Relaxed structures: R-3m Bi(0001) on P63/mmc BN(0001)

4 cells of Bi(0001) on 13 of BN(0001), with [2-1-10] along [7-5-20]; the film is strained by −0.3% and −0.3% in the plane and +0.6% along its normal. The learned potential PET-MAD placed the film on the substrate, for up to three pairs of terminations. DFT then relaxed up to 6 Å on each side of the interface, with the rest of the substrate held and the rest of the film rigid, and the same atoms of each slab alone.

The interface (B78Bi24N78), relaxed in r2SCAN+rVV10:
180
Lattice="-2.5023 8.6682 0 -6.2557 -6.5011 0 0 0 43.2" pbc="T T F"
B -6.239 -5.056 6.557
N -6.239 -3.612 6.557
N -3.737 -3.611 6.557
B -4.988 -2.889 6.557
N -7.49 -1.444 6.557
N -4.988 -1.444 6.557
N -2.486 -1.444 6.557
B -6.239 -0.722 6.557
B -3.737 -0.722 6.557
B -1.234 -0.722 6.557
N -6.239 0.723 6.557
N -3.737 0.723 6.557
N -1.235 0.723 6.557
B -7.49 1.445 6.557
B -4.988 1.445 6.557
B -2.486 1.445 6.557
N -7.49 2.89 6.557
N -4.988 2.89 6.557
N -2.486 2.89 6.557
B -6.239 3.612 6.557
B -3.737 3.612 6.557
B -1.235 3.612 6.557
N -3.737 5.057 6.557
B -4.988 5.779 6.557
B -2.486 5.779 6.557
N -2.486 7.224 6.557
N -6.266 -5.066 9.88
B -6.265 -3.621 9.88
B -3.763 -3.621 9.88
N -5.014 -2.898 9.88
B -7.516 -1.454 9.88
B -5.014 -1.454 9.88
B -2.512 -1.454 9.88
N -6.266 -0.732 9.88
N -3.763 -0.732 9.88
N -1.261 -0.732 9.88
B -6.265 0.713 9.88
B -3.763 0.713 9.88
B -1.261 0.713 9.88
N -7.517 1.436 9.88
N -5.014 1.436 9.88
N -2.512 1.436 9.88
B -7.516 2.88 9.88
B -5.014 2.88 9.88
B -2.512 2.88 9.88
N -6.266 3.603 9.88
N -3.763 3.603 9.88
N -1.261 3.603 9.88
B -3.763 5.047 9.88
N -5.014 5.77 9.88
N -2.512 5.77 9.88
B -2.512 7.214 9.88
B -6.256 -5.056 13.249
N -6.256 -3.612 13.249
N -3.753 -3.612 13.249
B -5.005 -2.889 13.249
N -7.507 -1.445 13.249
N -5.005 -1.445 13.249
N -2.502 -1.445 13.249
B -6.256 -0.722 13.249
B -3.753 -0.722 13.249
B -1.251 -0.722 13.249
N -6.256 0.722 13.249
N -3.753 0.722 13.249
N -1.251 0.722 13.249
B -7.507 1.445 13.249
B -5.005 1.445 13.249
B -2.502 1.445 13.249
N -7.507 2.889 13.249
N -5.005 2.889 13.249
N -2.502 2.889 13.249
B -6.256 3.612 13.249
B -3.753 3.612 13.249
B -1.251 3.612 13.249
N -3.753 5.056 13.249
B -5.005 5.779 13.249
B -2.502 5.779 13.249
N -2.502 7.223 13.249
N -6.256 -5.056 16.484
B -6.256 -3.612 16.484
B -3.753 -3.612 16.484
N -5.005 -2.889 16.484
B -7.507 -1.445 16.484
B -5.005 -1.445 16.484
B -2.502 -1.445 16.484
N -6.256 -0.722 16.484
N -3.753 -0.722 16.484
N -1.251 -0.722 16.484
B -6.256 0.722 16.484
B -3.753 0.722 16.484
B -1.251 0.722 16.484
N -7.507 1.445 16.484
N -5.005 1.445 16.484
N -2.502 1.445 16.484
B -7.507 2.889 16.484
B -5.005 2.889 16.484
B -2.502 2.889 16.484
N -6.256 3.612 16.484
N -3.753 3.612 16.484
N -1.251 3.612 16.484
B -3.753 5.056 16.484
N -5.005 5.779 16.484
N -2.502 5.779 16.484
B -2.502 7.223 16.484
B -6.26 -5.051 19.827
N -6.26 -3.607 19.827
N -3.757 -3.607 19.828
B -5.008 -2.884 19.828
N -7.511 -1.439 19.827
N -5.009 -1.439 19.827
N -2.506 -1.439 19.828
B -6.26 -0.717 19.827
B -3.757 -0.717 19.827
B -1.255 -0.717 19.827
N -6.26 0.728 19.827
N -3.757 0.728 19.827
N -1.255 0.727 19.827
B -5.009 1.45 19.827
B -2.506 1.45 19.828
B -7.511 1.45 19.828
N -7.511 2.895 19.827
N -5.008 2.895 19.828
N -2.506 2.895 19.827
B -6.26 3.617 19.827
B -3.757 3.617 19.827
B -1.255 3.617 19.827
N -3.758 5.062 19.827
B -5.009 5.784 19.827
B -2.506 5.784 19.827
N -2.506 7.229 19.827
B -3.792 -3.601 23.149
N -5.043 -2.879 23.14
N -7.546 1.455 23.14
N -2.541 1.456 23.135
N -6.295 -5.045 23.159
B -6.294 -3.601 23.154
B -7.546 -1.433 23.16
B -5.043 -1.434 23.155
B -2.541 -1.434 23.16
N -6.294 -0.711 23.159
N -3.792 -0.711 23.161
N -1.29 -0.711 23.164
B -6.295 0.733 23.154
B -3.793 0.734 23.154
B -1.29 0.734 23.153
N -5.044 1.456 23.163
B -7.546 2.9 23.154
B -5.043 2.901 23.162
B -2.541 2.9 23.153
N -6.295 3.623 23.157
N -3.792 3.623 23.163
N -1.29 3.623 23.163
B -3.792 5.068 23.161
N -5.044 5.79 23.153
N -2.541 5.79 23.155
B -2.541 7.235 23.152
Bi -5.714 -2.302 26.748
Bi -2.583 0.936 26.749
Bi -6.95 2.035 26.745
Bi -3.827 5.279 26.754
Bi -6.335 -4.84 28.368
Bi -3.211 -1.596 28.375
Bi -7.584 -0.497 28.373
Bi -4.452 2.742 28.376
Bi -5.098 0.158 30.869
Bi -1.969 3.41 30.867
Bi -6.349 4.492 30.868
Bi -3.222 7.744 30.867
Bi -5.725 -2.38 32.481
Bi -2.598 0.871 32.481
Bi -6.977 1.954 32.481
Bi -3.849 5.205 32.481
Bi -6.364 -4.903 35.034
Bi -3.236 -1.652 35.034
Bi -7.615 -0.569 35.034
Bi -4.487 2.682 35.034
Bi -5.109 0.153 36.64
Bi -1.981 3.404 36.64
Bi -6.36 4.487 36.64
Bi -3.232 7.738 36.64

The strained slab of R-3m Bi(0001) alone (Bi24), relaxed in r2SCAN+rVV10:
24
Lattice="-2.5023 8.6682 0 -6.2557 -6.5011 0 0 0 23.04" pbc="T T F"
Bi -5.704 -2.306 6.561
Bi -2.576 0.944 6.561
Bi -6.955 2.028 6.561
Bi -3.827 5.279 6.561
Bi -6.331 -4.841 8.189
Bi -3.203 -1.591 8.189
Bi -7.582 -0.507 8.19
Bi -4.454 2.744 8.189
Bi -5.085 0.19 10.693
Bi -1.957 3.44 10.693
Bi -6.336 4.524 10.693
Bi -3.209 7.775 10.693
Bi -5.712 -2.347 12.307
Bi -2.584 0.904 12.307
Bi -6.963 1.987 12.307
Bi -3.835 5.238 12.307
Bi -6.35 -4.87 14.86
Bi -3.222 -1.62 14.86
Bi -7.601 -0.536 14.86
Bi -4.473 2.715 14.86
Bi -5.095 0.186 16.466
Bi -1.967 3.437 16.466
Bi -6.347 4.52 16.466
Bi -3.219 7.771 16.466
